Relaxed structures from a DFT study of Hf in place of Al at the 180° domain wall on (10-10) in wurtzite AlN

They can include metastable forms and reference structures, such as a clean host or a free molecule. Learned potentials proposed many of the starting structures, and made any amorphous part.

The defect with the wall at one place (Al107HfN108, charge +1), relaxed in r2SCAN+rVV10:
216
Lattice="9.8285 0 0 0 9.4973 0 -0.001 1.5844 24.7418" pbc="T T T"
N 2.662 2.287 0.955
Al 4.59 2.287 0.97
N 7.575 2.287 0.958
Al 9.503 2.286 0.974
N 2.662 5.452 0.958
Al 4.591 5.452 0.973
N 7.574 5.453 0.964
Al 9.502 5.452 0.981
N 2.661 8.618 0.955
Al 4.59 8.618 0.97
N 7.575 8.618 0.958
Al 9.503 8.619 0.974
Al 2.116 0.704 1.845
Al 7.03 0.704 1.847
Al 2.116 3.869 1.846
Al 7.029 3.869 1.849
Al 2.116 7.036 1.846
Al 7.029 7.036 1.849
N 0.221 0.704 1.854
N 5.135 0.704 1.852
N 0.221 3.868 1.856
N 5.134 3.869 1.853
N 0.221 7.037 1.856
N 5.134 7.036 1.853
N 2.673 0.704 3.674
Al 4.574 0.704 3.685
N 7.587 0.704 3.676
Al 9.488 0.704 3.686
N 2.673 3.869 3.675
Al 4.573 3.869 3.686
N 7.587 3.869 3.677
Al 9.488 3.869 3.687
N 2.673 7.036 3.675
Al 4.573 7.036 3.686
N 7.587 7.036 3.677
Al 9.488 7.036 3.687
N 0.216 2.286 4.589
Al 2.117 2.287 4.581
N 5.13 2.287 4.589
Al 7.03 2.287 4.582
N 0.216 5.452 4.588
Al 2.116 5.452 4.58
N 5.13 5.452 4.588
Al 7.03 5.453 4.581
N 0.216 8.619 4.588
Al 2.117 8.619 4.581
N 5.13 8.619 4.588
Al 7.03 8.619 4.582
N 2.678 2.287 6.411
Al 4.573 2.287 6.421
N 7.592 2.287 6.412
Al 9.487 2.287 6.42
N 2.678 5.452 6.41
Al 4.573 5.452 6.42
N 7.592 5.453 6.411
Al 9.487 5.453 6.419
N 2.678 8.619 6.41
Al 4.573 8.619 6.42
N 7.592 8.619 6.411
Al 9.487 8.619 6.419
N 0.205 0.704 7.305
Al 2.133 0.704 7.295
N 5.118 0.704 7.307
Al 7.046 0.704 7.296
N 0.205 3.87 7.304
Al 2.133 3.87 7.295
N 5.118 3.87 7.307
Al 7.046 3.87 7.295
N 0.206 7.036 7.301
Al 2.134 7.036 7.293
N 5.117 7.036 7.305
Al 7.046 7.036 7.294
Al 0.304 0.703 9.203
N 2.232 0.704 9.206
Al 5.218 0.704 9.207
N 7.145 0.704 9.206
Al 0.303 3.871 9.202
N 2.232 3.87 9.206
Al 5.218 3.87 9.207
N 7.146 3.871 9.206
Al 0.304 7.036 9.197
N 2.232 7.036 9.203
Al 5.217 7.036 9.205
N 7.144 7.036 9.202
Al 2.779 2.287 10.081
N 4.674 2.287 10.103
Al 7.692 2.287 10.08
N 9.587 2.287 10.095
Al 2.779 5.454 10.081
N 4.673 5.454 10.101
Al 7.691 5.455 10.079
N 9.587 5.457 10.093
Al 2.779 8.618 10.081
N 4.673 8.618 10.101
Al 7.691 8.617 10.079
N 9.587 8.615 10.092
Al 0.322 2.287 11.908
N 2.222 2.288 11.925
Al 5.238 2.287 11.921
N 7.139 2.288 11.925
Al 0.325 5.463 11.905
N 2.224 5.456 11.924
Al 5.236 5.456 11.92
N 7.135 5.458 11.921
Al 0.325 8.61 11.905
N 2.224 8.616 11.924
Al 5.236 8.616 11.92
N 7.135 8.615 11.921
Al 2.781 3.872 12.818
N 4.68 3.871 12.838
Al 7.689 3.877 12.813
N 9.594 3.882 12.809
Al 2.779 7.036 12.83
N 4.681 7.036 12.843
Al 7.69 7.036 12.826
N 9.595 7.036 12.839
Al 2.781 10.2 12.818
N 4.68 10.201 12.838
Al 7.689 10.195 12.813
N 9.594 10.19 12.809
Al 0.33 3.903 14.602
Al 0.33 10.17 14.602
N 2.23 3.869 14.667
Al 5.236 3.885 14.653
N 7.134 3.886 14.654
Al 0.322 7.036 14.656
N 2.222 7.036 14.671
Al 5.238 7.036 14.66
N 7.144 7.036 14.668
N 2.23 10.204 14.667
Al 5.236 10.187 14.653
N 7.133 10.187 14.654
N 9.557 2.288 15.434
Al 2.819 2.288 15.547
Al 7.643 2.288 15.513
N 4.717 2.288 15.587
N 9.602 5.447 15.589
Al 2.782 5.457 15.578
N 4.681 5.456 15.585
Al 7.692 5.457 15.577
Al 2.782 8.615 15.578
N 4.681 8.617 15.585
Al 7.691 8.615 15.577
N 9.602 8.626 15.589
Hf 0.217 2.288 17.412
N 2.273 2.288 17.414
Al 5.27 2.288 17.414
N 7.235 2.288 17.413
Al 0.332 5.503 17.416
N 2.232 5.452 17.417
Al 5.235 5.466 17.407
N 7.132 5.467 17.408
Al 0.332 8.57 17.416
N 2.232 8.621 17.418
Al 5.235 8.607 17.407
N 7.132 8.606 17.408
N 4.717 3.868 18.331
Al 2.786 7.037 18.343
N 4.682 7.036 18.335
Al 7.69 7.037 18.338
N 9.595 7.037 18.343
N 4.718 10.205 18.332
Al 2.82 3.897 18.35
Al 7.642 3.924 18.367
N 9.556 3.993 18.409
Al 7.642 10.15 18.367
N 9.556 10.081 18.41
Al 2.82 10.177 18.35
Al 0.328 3.903 20.23
N 2.229 3.874 20.159
Al 5.234 3.873 20.187
N 7.133 3.875 20.181
Al 0.32 7.037 20.184
N 2.223 7.037 20.162
Al 5.237 7.037 20.171
N 7.142 7.037 20.162
Al 0.328 10.171 20.23
N 2.229 10.199 20.159
Al 5.234 10.2 20.187
N 7.133 10.198 20.181
Al 2.783 2.288 21.084
N 4.679 2.288 21.079
Al 7.694 2.288 21.088
N 9.6 2.288 21.074
Al 2.785 5.461 21.088
N 4.681 5.457 21.079
Al 7.693 5.462 21.096
N 9.594 5.469 21.108
Al 2.785 8.612 21.088
N 4.681 8.617 21.079
Al 7.693 8.612 21.096
N 9.594 8.605 21.108
Al 0.322 2.288 22.932
N 2.216 2.288 22.899
Al 5.237 2.288 22.925
N 7.133 2.288 22.903
Al 0.324 5.46 22.942
N 2.219 5.455 22.904
Al 5.235 5.455 22.925
N 7.129 5.456 22.909
Al 0.324 8.613 22.942
N 2.219 8.619 22.904
Al 5.235 8.618 22.926
N 7.13 8.617 22.909
Al 2.763 3.871 23.8
N 4.689 3.87 23.798
Al 7.674 3.872 23.803
N 9.603 3.871 23.802
Al 2.764 7.037 23.804
N 4.689 7.037 23.801
Al 7.674 7.037 23.81
N 9.603 7.037 23.816
Al 2.763 10.203 23.8
N 4.689 10.203 23.798
Al 7.674 10.202 23.803
N 9.603 10.203 23.802

The defect with the wall at one place (Al107HfN108, charge +1), relaxed in r2SCAN+rVV10:
216
Lattice="9.8285 0 0 0 9.4973 0 -0.001 1.5844 24.7418" pbc="T T T"
N 2.679 2.286 0.947
Al 4.606 2.286 0.949
N 7.591 2.286 0.947
Al 9.519 2.286 0.942
Al 9.52 5.451 0.947
Al 9.52 8.618 0.947
N 2.678 5.451 0.95
Al 4.605 5.451 0.951
N 7.591 5.451 0.95
N 2.678 8.618 0.95
Al 4.605 8.618 0.951
N 7.591 8.618 0.95
N 0.236 0.707 1.837
Al 2.132 0.705 1.823
N 5.149 0.704 1.846
Al 7.044 0.704 1.825
N 0.236 3.865 1.837
Al 2.132 3.867 1.823
N 5.15 3.868 1.846
Al 7.044 3.868 1.825
N 0.236 7.035 1.839
Al 2.131 7.035 1.824
N 5.149 7.035 1.847
Al 7.044 7.035 1.825
Al 9.498 0.713 3.65
Al 9.498 3.86 3.65
N 2.688 0.708 3.665
Al 4.587 0.706 3.664
N 7.599 0.706 3.669
N 2.688 3.865 3.665
Al 4.587 3.866 3.664
N 7.599 3.866 3.669
N 2.684 7.035 3.67
Al 4.585 7.035 3.666
N 7.601 7.035 3.67
Al 9.5 7.035 3.652
N 0.228 2.286 4.583
Al 2.133 2.286 4.571
N 5.142 2.286 4.588
Al 7.044 2.286 4.574
N 0.229 5.44 4.553
Al 2.134 5.445 4.558
N 5.143 5.451 4.582
Al 7.042 5.45 4.562
N 0.229 8.629 4.554
Al 2.134 8.625 4.558
N 5.142 8.618 4.582
Al 7.042 8.62 4.563
Al 9.493 5.42 6.346
Al 9.493 8.65 6.346
N 2.679 2.286 6.413
Al 4.584 2.286 6.405
N 7.601 2.286 6.416
Al 9.501 2.286 6.4
N 2.69 5.437 6.399
Al 4.587 5.437 6.397
N 7.593 5.454 6.411
N 2.689 8.633 6.399
Al 4.587 8.633 6.397
N 7.593 8.616 6.411
N 0.266 7.035 7.179
N 0.221 0.697 7.334
Al 2.131 0.707 7.322
N 5.142 0.706 7.329
Al 7.041 0.707 7.322
N 0.221 3.876 7.334
Al 2.132 3.865 7.322
N 5.142 3.867 7.329
Al 7.041 3.865 7.322
Al 2.18 7.035 7.258
N 5.105 7.035 7.332
Al 7.004 7.035 7.292
N 2.69 0.717 9.152
Al 4.587 0.716 9.152
N 7.591 0.701 9.162
Al 9.491 0.753 9.161
Al 9.491 3.82 9.161
N 2.69 3.856 9.152
Al 4.588 3.857 9.152
N 7.591 3.871 9.162
N 2.588 7.035 9.158
Al 4.553 7.035 9.159
N 7.549 7.035 9.159
Hf 9.605 7.035 9.157
N 0.228 2.286 10.088
Al 2.132 2.287 10.083
N 5.14 2.286 10.079
Al 7.036 2.287 10.087
Al 2.181 5.4 10.112
Al 7.002 5.427 10.095
N 5.105 5.455 10.076
N 5.105 8.616 10.076
Al 7.002 8.644 10.095
Al 2.181 8.671 10.112
N 0.267 5.331 10.154
N 0.266 8.74 10.154
N 2.68 2.287 11.907
Al 4.585 2.287 11.916
N 7.599 2.286 11.906
Al 9.502 2.287 11.929
N 2.689 5.448 11.926
N 7.593 5.449 11.904
Al 4.588 5.45 11.932
N 2.689 8.622 11.926
Al 4.588 8.62 11.932
N 7.593 8.621 11.903
Al 9.494 5.42 11.975
Al 9.494 8.65 11.975
Al 2.129 3.861 12.841
N 5.141 3.866 12.824
Al 7.037 3.862 12.832
N 0.222 7.035 12.819
Al 2.128 7.035 12.832
N 5.143 7.035 12.824
Al 7.039 7.035 12.829
Al 2.129 10.209 12.841
N 5.141 10.204 12.823
Al 7.037 10.209 12.832
N 0.229 3.854 12.852
N 0.228 10.216 12.852
N 7.603 3.869 14.649
N 2.689 7.035 14.648
N 7.606 7.035 14.644
N 7.603 10.202 14.649
N 2.692 3.867 14.654
Al 4.587 3.868 14.67
Al 9.498 3.863 14.687
Al 4.585 7.035 14.669
Al 9.5 7.035 14.677
N 2.692 10.204 14.654
Al 4.587 10.203 14.67
Al 9.498 10.208 14.687
N 5.133 2.287 15.546
Al 7.058 2.287 15.549
N 0.219 5.453 15.547
Al 2.147 5.452 15.548
N 5.133 5.453 15.543
Al 7.059 5.453 15.545
N 0.219 8.618 15.547
Al 2.148 8.619 15.548
N 5.133 8.618 15.543
Al 7.059 8.618 15.545
N 0.219 2.287 15.561
Al 2.148 2.287 15.555
N 7.161 2.287 17.445
N 2.247 5.453 17.445
N 7.161 5.453 17.442
N 2.247 8.618 17.445
N 7.161 8.618 17.442
Al 0.321 2.287 17.468
N 2.249 2.287 17.45
Al 5.232 2.287 17.459
Al 0.319 5.453 17.46
Al 5.233 5.453 17.457
Al 0.319 8.618 17.46
Al 5.233 8.618 17.457
Al 2.794 3.871 18.335
N 4.689 3.871 18.34
Al 7.707 3.87 18.333
N 9.602 3.871 18.342
Al 2.793 7.036 18.333
N 4.688 7.036 18.339
Al 7.707 7.036 18.332
N 9.602 7.036 18.34
Al 2.794 10.2 18.335
N 4.689 10.2 18.34
Al 7.706 10.201 18.333
N 9.602 10.2 18.342
Al 0.335 3.871 20.174
N 2.236 3.87 20.163
Al 5.249 3.87 20.172
N 7.15 3.87 20.162
Al 0.335 7.036 20.172
N 2.236 7.036 20.162
Al 5.249 7.036 20.172
N 7.15 7.036 20.161
Al 0.335 10.201 20.174
N 2.236 10.201 20.163
Al 5.249 10.201 20.172
N 7.15 10.201 20.162
Al 2.792 2.287 21.068
N 4.693 2.287 21.074
Al 7.706 2.287 21.067
N 9.607 2.287 21.074
Al 2.792 5.453 21.068
N 4.692 5.453 21.074
Al 7.706 5.453 21.067
N 9.607 5.454 21.074
Al 2.792 8.618 21.069
N 4.693 8.618 21.075
Al 7.706 8.618 21.067
N 9.607 8.618 21.075
Al 0.335 2.287 22.905
N 2.231 2.287 22.897
Al 5.25 2.287 22.906
N 7.144 2.287 22.896
Al 0.335 5.454 22.905
N 2.231 5.453 22.897
Al 5.249 5.454 22.906
N 7.144 5.454 22.896
Al 0.335 8.619 22.906
N 2.231 8.619 22.898
Al 5.249 8.619 22.907
N 7.144 8.619 22.897
Al 2.776 3.87 23.78
N 4.705 3.87 23.791
Al 7.688 3.87 23.779
N 9.616 3.87 23.787
Al 2.776 7.036 23.782
N 4.704 7.036 23.794
Al 7.689 7.036 23.781
N 9.617 7.036 23.791
Al 2.776 10.202 23.782
N 4.704 10.202 23.793
Al 7.689 10.202 23.781
N 9.617 10.202 23.791

The defect with the wall at one place (Al107HfN108, charge +1), relaxed in r2SCAN+rVV10:
216
Lattice="9.8285 0 0 0 9.4973 0 -0.001 1.5844 24.7418" pbc="T T T"
N 2.664 2.287 0.949
N 7.578 2.287 0.95
N 2.664 5.453 0.949
N 7.578 5.453 0.95
Al 4.592 2.287 0.954
Al 9.506 2.287 0.953
Al 4.592 5.453 0.954
Al 9.506 5.453 0.953
N 2.664 8.618 0.95
Al 4.593 8.618 0.955
N 7.578 8.618 0.951
Al 9.506 8.618 0.955
N 0.223 0.704 1.843
Al 2.118 0.705 1.829
N 5.137 0.704 1.845
Al 7.032 0.704 1.83
N 0.223 3.87 1.84
Al 2.118 3.87 1.827
N 5.137 3.87 1.844
Al 7.032 3.87 1.828
N 0.223 7.035 1.844
Al 2.118 7.036 1.829
N 5.137 7.036 1.845
Al 7.032 7.036 1.83
N 2.675 0.705 3.667
Al 4.576 0.705 3.669
N 7.589 0.705 3.668
Al 9.49 0.705 3.666
N 2.676 3.87 3.664
Al 4.576 3.87 3.667
N 7.589 3.87 3.665
Al 9.489 3.87 3.661
N 2.675 7.035 3.667
Al 4.576 7.035 3.669
N 7.589 7.035 3.668
Al 9.49 7.035 3.666
N 0.218 2.291 4.573
Al 2.119 2.289 4.562
N 5.132 2.288 4.58
Al 7.032 2.289 4.563
N 0.218 5.449 4.573
Al 2.119 5.451 4.562
N 5.132 5.452 4.58
Al 7.032 5.452 4.563
N 0.217 8.619 4.575
Al 2.118 8.619 4.561
N 5.134 8.619 4.58
Al 7.034 8.619 4.565
N 2.682 2.293 6.401
Al 4.575 2.292 6.404
N 7.593 2.289 6.401
Al 9.488 2.295 6.392
N 2.682 5.448 6.401
Al 4.575 5.448 6.404
Al 9.488 5.446 6.392
N 7.593 5.451 6.401
N 2.682 8.619 6.399
Al 4.576 8.619 6.402
N 7.594 8.619 6.409
Al 9.49 8.619 6.397
N 0.218 0.715 7.27
Al 2.147 0.707 7.269
N 5.113 0.706 7.3
Al 7.04 0.71 7.276
N 0.203 3.87 7.302
Al 2.134 3.87 7.286
N 5.121 3.87 7.306
Al 7.049 3.87 7.287
N 0.217 7.026 7.27
Al 2.147 7.034 7.269
N 5.112 7.035 7.3
Al 7.04 7.031 7.276
Al 0.306 0.738 9.142
Al 0.305 7.003 9.142
N 2.233 0.703 9.199
Al 5.215 0.72 9.195
N 7.136 0.721 9.193
Al 0.3 3.871 9.198
N 2.225 3.871 9.207
Al 5.22 3.871 9.202
N 7.15 3.871 9.205
N 2.232 7.038 9.199
Al 5.215 7.022 9.194
N 7.137 7.02 9.193
N 9.545 8.62 9.946
Al 7.643 8.619 10.022
Al 2.778 2.291 10.086
N 4.671 2.291 10.104
Al 7.687 2.292 10.09
N 9.59 2.281 10.11
Al 7.687 5.449 10.089
Al 2.778 5.45 10.086
N 4.67 5.451 10.104
N 9.591 5.46 10.11
Al 2.813 8.619 10.052
N 4.705 8.619 10.106
Al 0.331 2.337 11.938
N 2.228 2.286 11.933
Al 5.233 2.3 11.928
N 7.128 2.301 11.926
Al 0.331 5.405 11.938
Al 5.232 5.441 11.928
N 7.128 5.44 11.926
N 2.228 5.456 11.934
Hf 0.214 8.619 11.929
N 2.266 8.619 11.93
Al 5.269 8.619 11.934
N 7.231 8.619 11.929
N 4.713 7.039 12.848
N 4.713 10.199 12.848
Al 2.781 3.871 12.858
N 4.678 3.871 12.852
Al 7.685 3.871 12.855
N 9.591 3.87 12.86
N 9.554 6.916 12.927
Al 2.814 7.011 12.866
Al 7.638 6.984 12.883
Al 2.815 10.227 12.866
Al 7.638 10.255 12.883
N 9.554 10.322 12.927
Al 0.319 3.871 14.7
N 2.22 3.871 14.679
Al 5.236 3.871 14.687
N 7.14 3.871 14.679
Al 0.328 7.005 14.746
N 2.227 7.034 14.676
Al 5.233 7.035 14.703
N 7.13 7.033 14.698
Al 0.327 10.234 14.746
N 2.227 10.206 14.676
Al 5.233 10.204 14.703
N 7.131 10.207 14.698
Al 2.78 2.296 15.609
N 4.679 2.291 15.595
Al 7.688 2.296 15.617
N 9.591 2.303 15.623
Al 2.78 5.446 15.609
Al 7.688 5.446 15.617
N 9.592 5.439 15.624
N 4.679 5.451 15.595
Al 2.779 8.62 15.606
N 4.678 8.62 15.595
Al 7.689 8.62 15.609
N 9.598 8.62 15.591
N 2.223 2.289 17.425
Al 5.232 2.29 17.436
N 7.134 2.29 17.429
N 2.223 5.453 17.425
Al 5.232 5.452 17.436
N 7.133 5.452 17.429
Al 0.319 8.62 17.442
N 2.22 8.62 17.42
Al 5.234 8.62 17.435
N 7.138 8.62 17.424
Al 0.321 2.295 17.452
Al 0.321 5.447 17.452
Al 2.778 3.871 18.347
N 4.678 3.871 18.338
Al 2.777 7.037 18.344
N 4.678 7.037 18.334
Al 7.689 7.036 18.346
N 9.592 7.037 18.338
Al 2.777 10.203 18.343
N 4.679 10.202 18.334
Al 7.689 10.203 18.346
N 9.592 10.203 18.338
Al 7.689 3.871 18.352
N 9.591 3.871 18.352
Al 0.318 3.871 20.181
N 2.221 3.871 20.165
Al 5.231 3.871 20.173
N 7.134 3.871 20.168
Al 0.318 7.037 20.174
N 2.221 7.037 20.162
Al 5.232 7.037 20.171
N 7.135 7.037 20.163
Al 0.318 10.202 20.174
N 2.221 10.202 20.162
Al 5.232 10.203 20.171
N 7.135 10.203 20.163
Al 2.779 2.288 21.075
N 4.678 2.288 21.075
Al 7.692 2.288 21.076
N 9.592 2.287 21.078
Al 2.779 5.455 21.075
N 4.678 5.455 21.075
Al 7.692 5.455 21.076
N 9.592 5.455 21.078
Al 2.779 8.62 21.074
N 4.678 8.62 21.074
Al 7.692 8.62 21.075
N 9.592 8.62 21.076
Al 0.321 2.288 22.912
N 2.216 2.288 22.898
Al 5.235 2.288 22.911
N 7.13 2.288 22.899
Al 0.321 5.455 22.912
N 2.216 5.455 22.898
Al 5.235 5.454 22.911
N 7.13 5.455 22.899
Al 0.321 8.62 22.911
N 2.216 8.62 22.897
Al 5.235 8.62 22.91
N 7.13 8.62 22.898
Al 2.762 3.871 23.786
N 4.69 3.871 23.792
Al 7.675 3.871 23.787
N 9.603 3.871 23.792
Al 2.762 7.037 23.786
N 4.69 7.037 23.792
Al 7.675 7.038 23.787
N 9.603 7.038 23.792
Al 2.762 10.203 23.787
N 4.69 10.202 23.793
Al 7.675 10.203 23.787
N 9.603 10.202 23.793

The defect with the wall at one place (Al107HfN108, charge +1), relaxed in r2SCAN+rVV10:
216
Lattice="9.8285 0 0 0 9.4973 0 -0.001 1.5844 24.7418" pbc="T T T"
N 2.666 2.287 0.95
N 7.58 2.287 0.95
N 2.666 5.453 0.95
Al 4.594 2.287 0.954
Al 9.508 2.286 0.952
Al 4.594 5.453 0.955
N 7.58 5.453 0.95
Al 9.508 5.453 0.952
N 2.666 8.618 0.951
Al 4.594 8.618 0.955
N 7.58 8.618 0.951
Al 9.508 8.618 0.954
N 0.225 0.704 1.842
Al 2.121 0.704 1.83
N 5.139 0.704 1.846
Al 7.034 0.704 1.831
N 0.226 3.87 1.839
Al 2.121 3.87 1.829
N 5.139 3.87 1.845
Al 7.034 3.87 1.829
N 0.226 7.035 1.843
Al 2.121 7.035 1.831
N 5.139 7.036 1.846
Al 7.034 7.036 1.831
N 2.679 0.705 3.668
Al 4.578 0.704 3.668
N 7.592 0.705 3.668
Al 9.493 0.705 3.663
N 2.68 3.87 3.665
Al 4.579 3.87 3.667
N 7.592 3.87 3.665
Al 9.492 3.87 3.657
N 2.679 7.035 3.668
Al 4.578 7.035 3.669
N 7.593 7.035 3.668
Al 9.493 7.035 3.663
N 0.223 2.291 4.57
Al 2.126 2.289 4.567
N 5.136 2.287 4.582
Al 7.037 2.288 4.567
N 0.223 5.448 4.57
Al 2.126 5.451 4.567
N 5.136 5.453 4.582
Al 7.037 5.451 4.567
N 0.222 8.619 4.572
Al 2.125 8.619 4.567
N 5.136 8.619 4.583
Al 7.039 8.619 4.568
N 2.682 2.291 6.405
Al 4.584 2.29 6.402
N 7.592 2.29 6.404
Al 9.495 2.298 6.383
N 2.682 5.449 6.405
N 7.592 5.45 6.404
Al 9.495 5.442 6.383
Al 4.583 5.45 6.402
N 2.679 8.619 6.406
Al 4.582 8.619 6.401
N 7.595 8.619 6.408
Al 9.499 8.619 6.387
N 0.228 0.718 7.286
Al 2.129 0.709 7.294
N 5.135 0.703 7.324
Al 7.032 0.708 7.295
N 0.22 3.87 7.322
Al 2.122 3.87 7.306
N 5.136 3.87 7.325
Al 7.036 3.87 7.308
N 0.228 7.022 7.286
Al 2.129 7.031 7.294
N 5.135 7.037 7.324
Al 7.032 7.032 7.295
N 2.693 0.707 9.142
Al 4.591 0.71 9.15
N 7.598 0.714 9.137
Al 9.487 0.745 9.079
N 2.679 3.87 9.148
Al 4.575 3.87 9.146
Al 9.494 3.87 9.148
N 2.693 7.034 9.142
Al 4.591 7.031 9.15
N 7.598 7.026 9.137
Al 9.487 6.995 9.079
N 7.599 3.87 9.15
N 0.216 8.619 9.888
Al 2.148 2.287 10.035
N 5.117 2.29 10.047
Al 7.044 2.293 10.035
Al 7.044 5.447 10.035
Al 2.148 5.453 10.035
N 5.117 5.451 10.047
Al 2.164 8.619 9.987
Al 7.065 8.619 9.999
N 0.214 2.281 10.051
N 0.214 5.46 10.052
N 5.15 8.619 10.063
Al 5.207 2.298 11.949
N 7.128 2.302 11.947
Al 5.207 5.443 11.949
N 7.128 5.438 11.947
Hf 0.107 8.619 11.927
N 2.207 8.619 11.935
N 7.291 8.619 11.943
Al 0.319 2.339 11.959
N 2.241 2.287 11.951
Al 0.318 5.402 11.959
N 2.241 5.454 11.951
Al 5.262 8.619 11.956
N 4.696 7.048 12.846
N 4.696 10.19 12.846
N 9.546 0.844 12.935
Al 2.782 3.87 12.855
N 4.67 3.87 12.856
Al 7.685 3.87 12.85
N 9.583 3.87 12.863
N 9.546 6.897 12.936
Al 2.793 7.026 12.85
Al 7.639 6.966 12.893
Al 2.792 10.212 12.85
Al 7.64 10.272 12.893
Al 0.315 3.87 14.705
N 2.215 3.871 14.678
Al 5.234 3.871 14.692
N 7.136 3.87 14.68
Al 0.327 7.003 14.749
N 2.224 7.034 14.674
Al 5.222 7.035 14.706
N 7.12 7.032 14.701
Al 0.327 10.235 14.749
N 2.224 10.204 14.674
Al 5.222 10.203 14.706
N 7.12 10.207 14.701
Al 2.774 2.295 15.606
N 4.674 2.291 15.595
Al 7.683 2.296 15.619
N 9.587 2.302 15.627
Al 2.774 5.446 15.606
Al 7.683 5.445 15.619
N 9.587 5.439 15.627
N 4.674 5.45 15.595
Al 2.772 8.619 15.604
N 4.671 8.619 15.598
Al 7.682 8.619 15.609
N 9.591 8.619 15.588
N 2.219 2.288 17.424
Al 5.228 2.289 17.436
N 7.129 2.29 17.431
N 2.219 5.453 17.424
Al 5.228 5.452 17.436
N 7.129 5.451 17.431
Al 0.314 8.619 17.441
N 2.215 8.619 17.419
Al 5.23 8.619 17.436
N 7.134 8.619 17.424
Al 0.317 2.295 17.453
Al 0.317 5.447 17.453
Al 2.775 3.871 18.346
N 4.675 3.871 18.338
Al 2.773 7.037 18.343
N 4.675 7.037 18.335
Al 7.686 7.036 18.346
N 9.589 7.037 18.339
Al 2.773 10.202 18.343
N 4.675 10.202 18.335
Al 7.686 10.203 18.346
N 9.589 10.202 18.338
Al 7.685 3.871 18.353
N 9.588 3.871 18.353
Al 0.316 3.871 20.181
N 2.219 3.871 20.165
Al 5.229 3.871 20.173
N 7.131 3.871 20.168
Al 0.316 7.037 20.174
N 2.219 7.037 20.162
Al 5.23 7.037 20.171
N 7.133 7.037 20.164
Al 0.316 10.202 20.174
N 2.219 10.202 20.162
Al 5.23 10.202 20.171
N 7.133 10.202 20.164
Al 2.777 2.287 21.075
N 4.676 2.287 21.075
Al 7.691 2.287 21.077
N 9.591 2.286 21.078
Al 2.777 5.454 21.075
N 4.676 5.455 21.075
Al 7.691 5.454 21.077
N 9.591 5.455 21.078
Al 2.777 8.62 21.074
N 4.677 8.62 21.074
Al 7.691 8.62 21.075
N 9.591 8.62 21.076
Al 0.321 2.287 22.912
N 2.216 2.288 22.898
Al 5.235 2.288 22.911
N 7.13 2.288 22.899
Al 0.321 5.455 22.912
N 2.216 5.454 22.898
Al 5.235 5.454 22.911
N 7.129 5.454 22.899
Al 0.321 8.62 22.911
N 2.216 8.62 22.898
Al 5.235 8.62 22.91
N 7.13 8.62 22.898
Al 2.762 3.871 23.787
N 4.69 3.871 23.792
Al 7.675 3.871 23.787
N 9.603 3.871 23.791
Al 2.762 7.037 23.787
N 4.69 7.037 23.792
Al 7.675 7.037 23.787
N 9.603 7.038 23.792
Al 2.762 10.202 23.787
N 4.69 10.202 23.793
Al 7.675 10.202 23.788
N 9.603 10.202 23.793
